Relaxed structures: amorphous SiO2/HfO2 with an oxide layer of 50% Ba and 50% Zr

Each slab has the added oxide between SiO2 below and HfO2 above. Learned potentials melted, quenched and relaxed it. DFT then relaxed only its middle, for up to 12 steps.

A slab (Ba4Hf24O108Si24Zr4), relaxed in r2SCAN:
164
Lattice="10.5 0 0 0 10.5 0 0 0 30" pbc="T T F"
O 4.413 2.258 5.5
O 3.94 5.146 5.55
O 2.058 3.404 5.689
O 4.41 7.723 5.804
O 5.436 10.142 5.891
O 2.868 0.084 5.96
Si 3.628 3.621 6.034
O 1.858 6.798 5.959
O 9.622 7.086 6.008
Si 4.308 0.776 6.248
O 0.536 1.276 6.197
O 7.02 7.79 6.166
Si 3.434 6.524 6.286
O 0.703 9.109 6.378
O 10.113 3.799 6.529
Si 5.616 8.594 6.455
Si 0.883 2.815 6.618
O 7.891 5.193 6.638
Si 0.564 7.515 6.636
Si 1.424 10.497 6.697
Si 8.194 6.815 6.759
Si 8.693 3.921 7.303
O 8.135 2.381 7.35
O 3.928 3.719 7.623
O 4.317 1.161 7.84
O 3.536 6.479 7.896
O 1.507 2.741 8.134
O 5.439 8.671 8.072
O 0.491 7.145 8.232
O 1.609 0.13 8.319
O 8.406 7.182 8.34
O 6.822 0.281 8.368
Si 7.302 1.797 8.634
Si 4.563 2.6 8.577
O 6.127 2.892 8.675
O 8.848 4.271 8.863
Si 1.221 1.483 9.121
Si 6.03 9.64 9.222
Si 9.74 7.282 9.278
O 10.191 1.672 9.456
Si 3.611 6.538 9.501
O 5.205 6.544 9.945
O 9.832 8.745 9.989
O 4.753 10.345 10.041
O 4.145 2.484 10.114
O 2.812 7.839 10.137
O 7.821 1.713 10.178
O 2.978 5.242 10.259
O 6.988 8.943 10.298
O 2.14 1.124 10.446
Si 8.76 4.699 10.411
O 9.624 6.106 10.433
Si 3.771 1.017 10.704
Si 9.306 1.84 10.781
O 7.225 4.959 10.901
O 9.38 3.42 11.287
Si 5.958 5.944 11.258
Si 9.966 9.378 11.488
O 9.769 0.525 11.651
Si 2.384 8.062 11.71
Si 3.09 5.162 11.911
Si 7.103 8.649 11.892
O 0.94 8.847 11.981
O 6.66 7.115 12.147
O 4.79 5.267 12.168
O 4.12 0.912 12.276
O 8.673 8.813 12.328
O 2.374 6.597 12.397
O 3.552 8.896 12.433
O 6.131 9.649 12.689
O 2.57 3.97 12.757
Si 4.566 10.019 13.018
O 4.43 10.167 14.573
Ba 4.182 3.888 14.778
O 8.521 2.419 15.35
Ba 8.105 5.187 15.264
O 9.275 7.527 15.627
O 6.435 7.618 15.673
O 3.429 6.334 15.769
O 2.974 2 15.862
O 5.7 2.127 16.025
Ba 1.254 7.642 16.042
Ba 0.502 2.126 16.126
Hf 4.271 0.652 16.277
Zr 7.967 8.739 16.304
Zr 7.472 1.647 16.708
O 9.956 4.567 16.735
O 5.936 5.141 16.787
Zr 4.928 6.908 16.766
O 2.798 9.756 16.84
O 6.373 10.236 16.827
O 9.235 10.372 16.779
O 7.616 3.133 18.223
O 4.742 8.425 18.339
O 7.914 8.539 18.366
O 4.4 0.611 18.55
O 0.815 8.704 18.497
O 0.869 0.741 18.588
O 1.134 3.428 18.553
O 4.327 3.426 18.61
Hf 9.876 4.747 18.632
O 4.324 5.948 18.646
O 1.066 6.006 18.603
O 8.012 5.768 18.66
O 7.871 0.643 18.784
Zr 6.168 4.581 18.763
Hf 2.518 9.929 18.773
Hf 9.672 9.977 18.847
Hf 6.155 9.868 18.907
Hf 2.71 4.611 19.109
O 9.607 3.211 20.05
Hf 4.407 2.039 20.13
Hf 0.916 2.091 20.137
Hf 7.888 2.115 20.147
Hf 7.97 7.212 20.105
Hf 4.494 7.318 20.145
Hf 0.898 7.351 20.126
O 2.743 8.439 20.157
O 9.605 8.486 20.293
O 6.173 3.19 20.364
O 6.261 8.443 20.38
O 2.653 0.707 20.516
O 6.165 5.91 20.511
O 6.073 0.662 20.568
O 9.712 0.712 20.57
O 2.678 3.226 20.551
O 2.685 5.955 20.639
O 9.763 5.978 20.558
O 0.927 1.844 22.243
O 4.428 1.842 22.241
O 7.929 1.842 22.241
O 4.427 7.093 22.245
O 7.932 7.092 22.248
O 0.927 7.095 22.25
O 0.929 4.569 22.443
O 4.428 4.568 22.441
O 7.931 4.567 22.441
O 0.93 9.817 22.44
O 4.43 9.816 22.438
O 7.933 9.815 22.44
Hf 2.68 0.432 22.726
Hf 6.182 0.43 22.725
Hf 9.681 0.432 22.727
Hf 2.679 5.683 22.733
Hf 6.18 5.681 22.732
Hf 9.68 5.683 22.735
Hf 0.929 3.095 23.829
Hf 4.429 3.093 23.826
Hf 7.93 3.093 23.827
Hf 0.93 8.348 23.833
Hf 4.43 8.346 23.829
Hf 7.932 8.345 23.831
O 2.682 1.801 24.196
O 6.179 1.801 24.195
O 9.677 1.8 24.2
O 9.678 7.05 24.209
O 2.685 7.052 24.205
O 6.177 7.053 24.2
O 2.678 4.241 24.256
O 6.179 4.241 24.254
O 9.68 4.24 24.257
O 2.679 9.494 24.253
O 6.181 9.493 24.252
O 9.682 9.492 24.256

A slab (Ba4Hf24O108Si24Zr4), relaxed in r2SCAN:
164
Lattice="10.5 0 0 0 10.5 0 0 0 30" pbc="T T F"
O 0.461 9.756 5.461
O 0.655 1.933 5.566
O 9.621 7.134 5.656
O 3.019 0.403 5.894
O 9.746 4.379 5.96
Si 1.363 0.512 6.07
O 8.379 9.39 6.144
Si 9.87 8.713 6.155
Si 10.28 2.947 6.551
Si 9.252 5.818 6.604
O 5.738 10.232 6.574
O 7.651 5.815 7.01
O 3.642 8.702 7.012
Si 4.124 10.233 6.951
O 8.962 2.128 7.089
O 4.944 6.432 7.088
Si 7.14 9.61 7.202
O 2.16 6.698 7.551
O 0.056 8.493 7.607
O 1.25 0.537 7.687
Si 3.674 7.267 7.723
Si 6.43 6.566 7.802
O 0.745 3.134 7.867
O 6.796 8.162 7.865
O 10.139 5.967 7.96
Si 0.728 7.141 8.203
O 7.773 0.113 8.315
O 4.055 0.388 8.445
Si 8.644 1.46 8.541
Si 0.999 1.764 8.723
O 10.056 1.355 9.328
O 6.143 5.999 9.324
O 3.961 7.389 9.318
O 7.683 2.231 9.604
O 2.065 2.365 9.748
O 0.899 7.209 9.805
O 3.696 4.759 9.864
Si 4.458 0.73 10.003
Si 4.623 6.097 10.076
O 4.497 2.347 10.248
O 5.965 0.344 10.488
Si 3.204 3.292 10.461
O 3.324 10.481 10.832
Si 7.274 1.229 10.911
Ba 8.021 4.657 11.087
O 8.49 0.215 11.186
Si 0.702 7.635 11.375
O 9.859 8.552 11.447
O 0.733 0.257 11.518
O 4.921 6.386 11.603
O 1.994 8.488 11.837
O 2.652 3.497 11.958
Si 2.197 10.12 11.954
Si 9.785 10.11 11.958
O 7.196 2.321 12.062
O 0.494 6.354 12.33
O 9.253 4.547 13.072
O 6.314 4.81 13.15
Si 5.152 5.922 13.172
O 2.66 0.088 13.379
O 4.581 2.649 13.481
Si 3.296 3.574 13.46
O 9.642 10.232 13.549
Si 10.061 5.8 13.602
O 3.736 5.183 13.673
Zr 6.497 2.768 13.942
O 9.081 7.005 14.116
O 5.331 7.102 14.177
O 6.334 0.866 14.529
O 2.446 3.43 14.793
O 0.5 5.42 14.896
Ba 4.305 9.296 14.868
Zr 9.265 8.801 15.029
O 7.199 9.024 15.137
Ba 1.137 1.058 15.208
O 0.746 8.591 15.315
O 7.274 3.36 15.635
Si 6.952 0.006 15.767
O 10.162 2.978 15.806
Zr 3.184 5.286 15.884
Ba 7.131 6.255 15.993
O 2.768 7.23 16.128
O 8.436 0.627 16.157
Si 0.096 4.483 16.197
Si 1.678 8.366 16.622
O 4.9 4.99 16.655
O 2.364 9.853 16.78
O 5.8 10.41 16.895
O 1.548 4.615 17.02
O 9.261 5.005 16.971
O 9.174 8.699 16.993
Zr 8.462 2.559 17.051
O 1.114 8.148 18.138
O 7.675 1.111 18.534
O 9.974 3.012 18.475
O 7.247 3.6 18.49
Hf 8.922 9.899 18.549
O 0.261 0.418 18.655
O 3.708 3.566 18.683
O 3.684 6.059 18.747
O 7.193 6.102 18.706
O 3.873 8.791 18.685
O 7.123 8.932 18.738
O 3.712 0.827 18.751
Hf 5.403 4.77 18.924
Hf 2.133 9.992 18.946
Hf 5.422 10.027 18.946
O 0.241 5.729 19.035
Hf 2.074 4.805 19.09
Hf 8.916 4.83 19.141
O 9.238 8.541 20.009
Hf 0.086 1.96 20.171
Hf 3.689 2.188 20.197
Hf 7.278 2.203 20.247
Hf 0.357 7.367 20.218
Hf 3.792 7.459 20.25
Hf 7.233 7.497 20.211
O 1.775 3.248 20.272
O 5.511 3.33 20.366
O 1.988 8.602 20.466
O 1.957 0.795 20.641
O 5.58 0.813 20.574
O 8.903 3.403 20.622
O 5.478 6.038 20.613
O 5.496 8.584 20.551
O 8.957 0.771 20.685
O 2.08 6.054 20.724
O 8.909 6.151 20.719
O 0.235 1.949 22.342
O 3.732 1.951 22.339
O 7.233 1.952 22.34
O 0.237 7.202 22.336
O 3.735 7.201 22.337
O 7.237 7.202 22.337
O 0.231 4.674 22.536
O 3.735 4.674 22.535
O 7.232 4.674 22.534
O 0.234 9.923 22.536
O 3.734 9.924 22.532
O 7.236 9.926 22.534
Hf 1.984 0.538 22.824
Hf 5.485 0.539 22.822
Hf 8.986 0.539 22.825
Hf 1.983 5.788 22.82
Hf 5.484 5.79 22.821
Hf 8.982 5.788 22.822
Hf 0.233 3.202 23.926
Hf 3.733 3.201 23.924
Hf 7.231 3.202 23.924
Hf 0.234 8.45 23.923
Hf 3.734 8.452 23.922
Hf 7.235 8.453 23.922
O 1.984 1.906 24.297
O 5.483 1.905 24.294
O 8.985 1.907 24.297
O 1.983 4.348 24.347
O 5.483 4.348 24.349
O 1.983 7.156 24.291
O 5.486 7.158 24.292
O 8.984 7.157 24.293
O 1.985 9.597 24.349
O 5.483 9.598 24.346
O 8.98 4.348 24.35
O 8.983 9.599 24.351

A slab (Ba4Hf24O108Si24Zr4), relaxed in r2SCAN:
164
Lattice="10.5 0 0 0 10.5 0 0 0 30" pbc="T T F"
O 3.448 8.718 5.435
O 0.634 7.739 5.59
O 6.03 9.548 5.564
O 8.596 8.468 5.923
O 4.009 0.845 6.031
Si 4.506 9.771 6.146
O 7.993 0.663 6.196
Si 2.166 7.961 6.161
O 9.42 3.087 6.315
Si 7.485 9.611 6.337
O 9.349 5.873 6.406
O 2.666 6.396 6.387
O 3.148 3.468 6.498
Si 9.773 7.464 6.479
O 10.472 0.589 6.581
Si 9.185 1.55 6.874
Si 3.411 1.947 7.094
Si 9.834 4.478 7.12
Si 2.521 4.906 7.095
O 0.948 4.583 7.269
O 1.863 9.152 7.275
Si 1.078 0.036 7.636
O 4.611 9.432 7.744
O 2.069 1.305 7.752
O 7.209 9.273 7.9
O 10.144 7.732 8.056
O 4.399 2.02 8.391
O 8.902 1.745 8.474
O 3.348 5.159 8.452
O 9.188 4.302 8.608
Si 5.838 8.989 8.698
O 0.243 10.16 8.976
O 5.655 7.423 9.087
Si 10.113 8.723 9.396
Si 9.266 2.954 9.51
Si 4.719 1.108 9.726
O 5.673 10.271 9.706
O 6.439 4.675 9.754
Si 3.233 5.237 10.055
O 0.221 2.912 10.214
Si 6.03 6.223 10.169
O 8.695 8.824 10.185
O 3.327 0.581 10.444
O 2.077 6.294 10.358
O 5.585 2.188 10.557
O 2.742 3.792 10.618
O 0.578 8.245 10.575
O 8.148 2.943 10.693
Si 6.578 3.416 10.793
O 4.554 5.847 10.796
O 7.352 6.75 10.96
Si 1.353 3.319 11.314
Si 1.795 7.553 11.31
O 3.106 8.531 11.411
Si 7.93 8.209 11.493
O 6.575 9.053 11.813
Si 3.277 10.13 11.782
O 1.567 2.071 12.28
O 0.847 4.47 12.313
O 6.402 3.73 12.37
O 4.654 0.046 12.507
O 1.324 6.994 12.761
O 10.019 0.311 12.854
O 8.709 8.169 12.918
O 2.125 10.256 12.905
Si 5.996 9.857 13.064
Si 1.01 0.885 13.259
Si 0.519 5.668 13.349
O 6.242 6.11 13.326
O 9.408 5.569 13.394
Ba 8.637 2.677 13.699
Si 5.795 4.573 13.663
O 7.069 0.342 13.787
O 4.28 4.487 14.107
Zr 7.92 6.659 14.339
O 5.535 8.993 14.379
Zr 9.508 9.744 14.568
Ba 3.824 7.018 14.703
O 0.784 1.323 14.79
O 1.163 5.519 14.833
O 6.811 4.072 14.879
O 0.299 8.507 15.125
O 8.083 8.521 15.422
Zr 6.578 10.029 15.843
O 6.535 6.446 15.896
Ba 2.379 3.318 16.016
O 9.079 6.133 15.993
O 8.335 0.676 16.126
Hf 0.58 6.83 16.428
O 4.794 2.932 16.648
Hf 5.881 4.656 16.777
O 2.418 7.524 16.792
O 5.164 0.272 17.027
O 4.115 5.449 17.084
Hf 7.932 7.233 17.329
O 6.581 8.714 17.395
O 9.916 7.719 17.833
Hf 8.441 1.553 18.05
O 9.927 2.86 17.973
O 1.018 5.641 18.062
O 6.789 3.019 18.177
Hf 4.88 1.86 18.326
O 6.769 5.835 18.321
Hf 2.964 6.446 18.494
O 3.003 2.55 18.668
O 9.364 0.029 18.857
Zr 5.297 9.45 18.872
O 6.872 0.385 19.161
O 4.702 7.481 19.164
O 3.923 0.192 19.263
Ba 1.426 10.462 19.384
O 1.792 7.811 19.51
O 8.134 7.852 19.502
Hf 0.012 7.109 19.736
Hf 10.114 3.636 19.824
O 8.501 4.936 19.975
O 3.151 5.014 19.952
Hf 6.428 6.892 20.1
O 8.559 2.3 20.18
Hf 7.033 3.651 20.168
Hf 8.247 9.782 20.317
O 5.141 2.515 20.358
Hf 3.076 3.257 20.538
O 0.954 2.304 20.583
O 0.417 5.342 20.696
O 6.188 8.899 20.707
O 5.79 5.178 20.789
O 10.12 8.884 20.756
O 1.844 0.108 22.334
O 7.095 0.103 22.335
O 1.842 3.617 22.335
O 7.092 3.607 22.336
O 1.844 7.106 22.33
O 7.093 7.109 22.333
O 4.568 0.106 22.526
O 9.82 0.112 22.529
O 4.567 3.607 22.529
O 9.815 3.612 22.526
O 4.569 7.106 22.526
O 9.818 7.109 22.523
Hf 0.432 1.862 22.819
Hf 5.683 1.856 22.82
Hf 0.435 5.361 22.816
Hf 5.683 5.358 22.819
Hf 0.435 8.858 22.814
Hf 5.687 8.856 22.819
Hf 3.1 0.105 23.917
Hf 8.35 0.107 23.918
Hf 3.098 3.608 23.918
Hf 8.349 3.609 23.919
Hf 3.099 7.106 23.915
Hf 8.352 7.107 23.916
O 1.806 1.864 24.288
O 4.246 1.855 24.342
O 7.055 1.857 24.289
O 9.496 1.86 24.344
O 1.807 5.364 24.292
O 4.249 5.357 24.343
O 7.058 5.361 24.289
O 9.499 5.359 24.342
O 1.808 8.857 24.286
O 4.248 8.856 24.343
O 7.059 8.858 24.293
O 9.5 8.857 24.339

A slab (Ba4Hf24O108Si24Zr4), relaxed in r2SCAN:
164
Lattice="10.5 0 0 0 10.5 0 0 0 29" pbc="T T F"
O 6.463 9.793 5.106
O 0.962 0.732 5.16
O 8.982 10.395 5.167
O 8.366 7.775 5.344
O 3.79 0.089 5.388
O 9.45 2.54 5.408
O 7.145 3.904 5.487
O 9.337 5.275 5.717
Si 7.912 9.303 5.685
Si 9.97 1.032 5.768
O 4.889 5.607 5.79
O 4.597 8.189 5.835
Si 5.062 9.721 5.944
Si 2.286 0.317 6.024
O 4.737 3.018 6.03
Si 8.681 3.822 6.055
Si 5.747 4.28 6.222
Si 9.066 6.73 6.399
Si 4.341 6.861 6.696
O 0.046 7.358 6.729
O 1.889 9.407 6.736
O 2.49 1.681 6.898
O 2.732 6.909 7.041
Si 3.699 2.698 7.22
Si 1.471 7.931 7.293
O 7.829 9.237 7.319
O 9.979 0.842 7.383
O 5.452 10.163 7.484
O 8.748 3.639 7.675
O 8.011 6.479 7.659
O 3.157 4.156 7.761
O 6.177 4.528 7.773
O 5.326 6.929 8.005
O 4.516 2.015 8.439
O 0.675 4.201 8.399
Si 6.609 5.971 8.38
Si 6.807 9.943 8.374
O 7.608 0.805 8.773
Si 9.239 0.792 8.818
Si 9.757 3.701 8.919
O 1.284 8.307 8.878
Si 2.173 4.05 9.089
O 9.668 9.881 9.456
O 9.686 2.181 9.614
O 6.445 9.157 9.715
Ba 3.392 0.461 9.788
O 2.461 5.403 9.937
O 6.791 5.992 9.973
O 2.099 2.774 10.078
O 9.369 4.788 10.059
Si 0.328 8.892 10.08
O 10.048 7.517 10.635
Si 9.792 5.974 11.101
O 1.05 9.829 11.157
Si 6.629 9.309 11.305
Si 2.275 5.864 11.473
Si 6.917 6.265 11.551
O 2.533 7.372 11.747
O 5.308 10.134 11.833
O 7.919 10.148 11.815
O 0.645 5.449 11.871
O 6.594 7.819 11.917
O 8.451 5.992 12.041
Ba 0.49 2.261 12.181
O 3.215 4.903 12.443
O 5.877 5.385 12.396
Si 4.522 5.316 13.318
Si 5.28 0.105 13.409
Ba 0.959 8.319 13.425
O 5.185 1.718 13.457
Si 8.263 10.097 13.451
O 9.163 0.852 13.922
O 8.872 8.714 13.869
O 4.02 9.955 14.142
O 6.697 10.15 14.082
O 4.432 6.654 14.205
O 4.82 4.105 14.375
Si 4.675 2.554 14.762
O 0.452 2.693 14.878
Ba 6.896 7.513 15.14
O 3.221 2.015 15.204
O 8.238 4.889 15.55
O 2.315 5.158 15.491
O 1.01 10.235 15.525
O 10.357 7.254 15.677
Hf 10.078 1.172 15.83
O 2.263 8.251 15.938
Zr 3.22 10.038 15.981
O 5.667 2.33 16.051
Zr 3.527 6.624 16.115
Zr 1.841 3.393 16.182
Hf 7.353 3.511 16.633
Hf 9.584 5.836 16.725
O 8.487 1.978 16.794
O 4.64 8.877 16.765
Hf 0.357 8.762 16.933
O 5.28 6.405 17.011
O 9.366 10.104 17.263
O 0.997 1.625 17.377
O 0.415 4.39 17.434
O 8.19 7.06 17.359
O 3.332 3.537 17.626
O 3.509 0.676 17.705
Hf 4.914 2.079 18.132
O 2.916 6.855 18.084
O 6.019 3.806 18.248
O 8.438 4.313 18.16
O 0.004 7.362 18.418
Zr 5.175 7.857 18.564
O 1.453 9.504 18.639
O 6.498 1.175 18.755
O 6.932 9.013 18.812
Hf 8.279 0.404 18.956
Hf 2.02 0.957 19.019
Hf 10.262 3.959 19.307
Hf 8.402 7.635 19.263
Hf 2.868 4.293 19.449
O 6.611 6.506 19.457
Hf 1.906 7.563 19.528
O 1.333 2.758 19.66
Hf 7.075 4.685 19.668
O 9.19 2.18 19.79
O 3.872 2.294 19.848
O 1.277 5.48 19.784
O 3.824 8.771 19.782
O 9.261 9.365 19.925
O 4.193 5.618 19.983
O 9.049 5.638 19.975
O 2.674 0.491 21.533
O 7.927 0.497 21.519
O 2.675 3.981 21.54
O 7.928 3.993 21.519
O 2.677 7.479 21.532
O 7.93 7.491 21.516
O 5.198 0.493 21.716
O 10.452 0.493 21.728
O 5.2 3.991 21.722
O 10.453 3.991 21.731
O 5.201 7.489 21.712
O 10.455 7.494 21.723
Hf 4.08 2.241 22.018
Hf 9.337 2.243 22.011
Hf 4.083 5.739 22.017
Hf 9.338 5.743 22.007
Hf 4.084 9.239 22.01
Hf 9.339 9.243 22.008
Hf 1.42 0.489 23.119
Hf 6.668 0.494 23.101
Hf 1.418 3.988 23.124
Hf 6.672 3.993 23.104
Hf 1.42 7.488 23.117
Hf 6.671 7.492 23.099
O 0.268 2.24 23.548
O 2.711 2.233 23.497
O 5.519 2.243 23.538
O 7.959 2.247 23.476
O 0.267 5.743 23.544
O 2.71 5.738 23.492
O 5.52 5.746 23.538
O 7.96 5.747 23.471
O 0.269 9.241 23.545
O 2.711 9.234 23.48
O 5.52 9.243 23.531
O 7.959 9.244 23.468

A slab (Ba4Hf24O108Si24Zr4), relaxed in r2SCAN:
164
Lattice="10.5 0 0 0 10.5 0 0 0 30" pbc="T T F"
O 3.967 4.629 5.388
O 3.258 1.998 5.623
O 1.226 3.705 5.679
O 4.621 7.228 5.721
Si 2.859 3.557 5.983
O 6.643 5.344 6.051
Si 5.016 5.669 6.135
O 9.304 4.615 6.431
O 6.356 9.007 6.385
O 3.869 9.921 6.439
O 9.648 1.973 6.451
O 8.404 7.239 6.489
O 8.76 9.915 6.612
Si 10.417 3.417 6.661
Si 4.815 8.59 6.655
Si 8.084 5.656 6.815
Si 3.644 0.997 6.87
Si 7.81 8.662 7.017
Si 8.967 0.831 7.4
O 5.014 1.647 7.458
O 2.965 3.715 7.594
O 4.716 5.544 7.713
O 2.458 1.23 8.012
O 7.546 1.38 7.958
O 0.539 3.223 8.18
O 4.599 8.04 8.184
O 8.011 5.58 8.444
O 2.336 6.853 8.368
Si 2.073 2.758 8.546
Si 6.07 1.26 8.605
Si 3.93 6.607 8.61
O 9.85 0.458 8.694
O 7.625 8.585 8.65
O 5.637 10.237 8.974
O 10.43 6.488 9.168
O 0.984 8.976 9.26
Si 1.24 7.368 9.443
Si 9.01 5.804 9.74
O 5.997 2.344 9.772
Si 6.603 9.178 9.784
Si 0.211 10.241 9.818
O 2.519 2.862 10.067
O 4.156 6.213 10.144
O 9.249 4.361 10.495
O 8.308 6.742 10.873
O 1.847 7.235 10.919
O 5.479 8.65 10.87
O 7.45 9.876 11.044
O 0.378 0.199 11.261
Si 5.982 2.394 11.372
Si 3.14 6.379 11.415
Si 3.003 3.368 11.531
O 2.597 4.891 11.733
O 4.619 3.202 11.802
O 7.38 2.992 11.912
O 5.656 0.912 11.962
Si 8.829 3.799 11.992
Si 6.028 9.78 11.992
Si 8.605 6.726 12.525
O 2.221 2.484 12.624
O 9.976 2.853 12.648
O 3.781 7.058 12.666
O 8.554 5.106 12.925
O 9.966 7.41 12.884
O 7.372 7.475 13.342
O 5.418 9.43 13.408
Si 0.871 2.793 13.603
Ba 0.444 9.484 13.701
O 1.019 4.186 14.33
Zr 4.734 7.589 14.346
Ba 4.304 1.451 14.356
O 0.993 1.523 14.607
O 8.296 9.57 14.686
Si 7.682 8.039 14.906
O 5.258 5.826 15.011
O 3.132 7.715 15.493
O 8.403 6.883 15.726
O 6.241 8.156 15.677
O 6.531 0.898 15.82
Si 7.975 0.191 15.923
O 9.124 1.348 15.894
Ba 9.438 4.607 15.894
Ba 2.85 4.974 16.012
O 4.012 10.348 16.319
O 1.163 9.823 16.392
O 4.526 2.884 16.676
Zr 0.395 1.244 16.81
Zr 6.266 6.152 16.846
Hf 2.79 8.989 17.051
O 8.178 9.755 17.193
O 1.058 3.086 17.268
O 7.336 4.567 17.32
Hf 5.186 1.066 17.434
O 4.647 5.505 17.681
O 10.344 0.358 18.542
O 2.077 7.511 18.476
O 6.611 7.348 18.559
O 3.605 1.736 18.68
O 9.702 5.201 18.685
O 6.266 2.362 18.767
Hf 4.47 3.662 18.771
O 2.609 9.97 18.848
O 5.986 10.261 18.778
O 9.474 2.689 18.906
O 9.586 8.12 18.986
Hf 7.693 9.061 18.972
Hf 0.716 3.904 19.204
Zr 7.821 3.907 19.241
O 2.696 4.649 19.182
Hf 0.81 9.193 19.332
O 5.849 4.688 19.825
Hf 2.507 6.501 20.233
O 8.042 0.057 20.319
Hf 9.63 6.549 20.331
Hf 2.938 0.92 20.441
Hf 9.7 1.277 20.385
Hf 6.219 6.525 20.438
Hf 6.141 1.105 20.459
O 0.798 5.381 20.636
O 8.034 5.367 20.631
O 0.916 2.595 20.716
O 4.342 7.247 20.685
O 0.894 0.027 20.803
O 4.428 2.59 20.822
O 7.798 7.883 20.835
O 7.872 2.54 20.887
O 0.97 7.837 20.853
O 4.516 10.47 20.926
O 2.664 1.424 22.511
O 6.16 1.426 22.509
O 9.659 1.424 22.506
O 2.663 6.675 22.509
O 6.157 6.675 22.511
O 9.662 6.674 22.506
O 9.663 3.949 22.701
O 2.664 3.951 22.702
O 6.158 3.952 22.703
O 2.664 9.201 22.702
O 6.159 9.203 22.701
O 9.661 9.201 22.701
Hf 0.914 2.836 22.989
Hf 4.411 2.834 22.993
Hf 7.91 2.836 22.991
Hf 0.912 8.087 22.988
Hf 4.412 8.084 22.992
Hf 7.911 8.087 22.99
Hf 2.664 0.171 24.093
Hf 6.162 0.172 24.093
Hf 9.662 0.174 24.09
Hf 2.663 5.421 24.093
Hf 6.16 5.42 24.095
Hf 9.663 5.421 24.09
O 0.908 1.467 24.463
O 4.415 1.465 24.469
O 7.914 1.466 24.465
O 0.915 4.273 24.516
O 4.41 4.271 24.524
O 7.911 4.271 24.517
O 0.909 6.715 24.459
O 4.412 6.714 24.467
O 7.913 6.712 24.46
O 0.914 9.525 24.514
O 4.412 9.522 24.52
O 7.911 9.523 24.516

A slab (Ba4Hf24O108Si24Zr4), relaxed in r2SCAN:
164
Lattice="10.5 0 0 0 10.5 0 0 0 30" pbc="T T F"
O 2.502 4.258 5.318
O 5.231 5.897 5.54
O 10.445 3.09 5.736
Si 3.899 4.96 5.967
O 7.493 2.953 6.161
O 7.966 6.501 6.196
Si 1.437 3.488 6.331
O 4.702 3.563 6.295
Si 9.06 3.06 6.676
Si 6.396 6.218 6.684
O 0.376 6.528 6.709
O 3.147 6.063 6.94
O 2.119 2.193 6.995
Si 6.14 3.351 7.044
Si 9.309 6.097 7.079
O 9.16 4.525 7.321
O 5.918 7.503 7.539
O 6.425 4.864 7.621
Si 1.668 5.991 7.63
O 9.197 1.808 7.71
O 1.319 4.409 7.691
O 5.834 2.175 8.114
O 5.696 10.062 8.278
O 3.481 0.656 8.36
Si 2.323 1.757 8.547
O 9.209 6.753 8.528
Si 6.169 8.598 8.699
Si 5.029 0.92 8.778
O 7.749 8.847 8.89
O 0.892 1.212 9.069
O 1.892 6.64 9.11
Si 9.854 1.72 9.192
O 2.923 2.928 9.486
Si 8.798 7.842 9.631
O 10.047 3.17 9.883
O 8.805 0.781 9.963
O 5.67 8.087 10.218
O 5.052 0.982 10.38
O 9.737 8.916 10.485
Si 1.581 6.247 10.664
O 0.08 5.584 10.759
O 7.988 7.03 10.779
Si 3.096 3.466 10.991
O 2.68 5.032 11.047
Si 9.796 4.218 11.097
Si 8.822 10.167 11.151
Si 6.819 7.962 11.417
O 4.606 3.259 11.548
O 8.278 4.024 11.556
O 7.425 9.467 11.617
O 1.845 7.419 11.677
Si 5.228 1.742 11.794
O 2.171 2.591 11.983
O 6.771 1.783 12.151
O 9.395 0.522 12.391
O 10.432 3.598 12.509
Zr 8.46 2.421 12.832
O 6.39 7.285 12.816
O 4.37 0.955 12.922
Ba 1.409 9.818 12.882
Ba 3.724 6.459 13.156
Si 1.28 3.022 13.283
O 0.799 1.766 14.088
O 2.059 4.214 14.126
O 3.902 9.147 14.123
Si 4.517 0.115 14.337
Si 6.805 6.881 14.43
O 7.696 3.022 14.496
O 8.051 5.82 14.537
O 0.22 9.06 14.878
O 6.009 0.326 14.951
O 5.467 6.215 14.962
O 10.328 4.558 15.201
O 7.189 8.255 15.196
O 3.56 0.916 15.492
Si 1.406 4.835 15.561
O 1.724 6.423 15.662
Si 8.983 5.287 15.771
Si 7.522 2.725 16.083
O 8.28 1.313 16.329
Zr 7.372 9.901 16.303
Ba 0.487 1.113 16.503
Ba 4.014 7.62 16.512
Zr 0.282 8.036 16.459
O 6 2.687 16.649
O 8.348 4.043 16.726
O 9.408 6.502 16.686
O 1.911 3.993 16.841
Zr 4.635 1.249 17.094
O 9.167 9.335 17.134
O 1.907 9.088 17.184
O 5.541 9.832 17.236
O 4.041 2.653 18.611
O 3.753 0.179 18.764
O 0.225 2.764 18.804
O 0.25 5.273 18.835
O 3.837 5.267 18.78
O 0.324 0.058 18.948
O 7.349 0.1 18.855
O 7.23 5.334 18.867
O 0.265 8.018 18.895
O 7.235 8.125 18.943
O 7.301 2.85 18.995
Hf 1.955 4.183 18.951
O 3.879 8.122 19.018
Hf 5.581 4.157 19.229
Hf 8.987 4.157 19.169
Hf 2.029 9.352 19.203
Hf 9.059 9.385 19.232
Hf 5.603 9.391 19.326
Hf 0.318 1.501 20.404
Hf 3.769 1.528 20.405
Hf 7.349 1.479 20.427
Hf 0.278 6.68 20.406
Hf 3.778 6.668 20.431
Hf 7.28 6.729 20.409
O 2.039 5.585 20.521
O 9.017 5.579 20.629
O 2.095 0.371 20.672
O 5.536 0.399 20.651
O 9.068 0.374 20.685
O 2.121 2.919 20.674
O 5.521 5.587 20.685
O 9.083 2.911 20.846
O 5.464 2.928 20.857
O 2.021 8.091 20.857
O 5.572 8.106 20.924
O 9.042 8.103 20.863
O 0.296 1.741 22.534
O 3.793 1.741 22.535
O 7.295 1.743 22.533
O 0.297 6.991 22.536
O 3.794 6.991 22.537
O 7.298 6.992 22.536
O 0.301 4.268 22.731
O 3.8 4.267 22.73
O 7.301 4.27 22.728
O 0.3 9.517 22.73
O 3.799 9.517 22.73
O 7.3 9.518 22.727
Hf 2.05 3.153 23.02
Hf 5.55 3.154 23.018
Hf 9.05 3.155 23.018
Hf 2.049 8.403 23.022
Hf 5.549 8.405 23.019
Hf 9.049 8.404 23.02
Hf 0.3 0.49 24.118
Hf 3.8 0.49 24.119
Hf 7.3 0.49 24.117
Hf 0.302 5.739 24.121
Hf 3.802 5.738 24.121
Hf 7.301 5.739 24.12
O 2.046 1.783 24.493
O 5.547 1.784 24.489
O 9.047 1.784 24.49
O 2.053 4.591 24.545
O 5.552 4.592 24.544
O 9.051 4.593 24.544
O 2.047 7.032 24.496
O 5.547 7.033 24.492
O 9.049 7.034 24.494
O 2.05 9.841 24.544
O 5.551 9.842 24.543
O 9.05 9.842 24.544
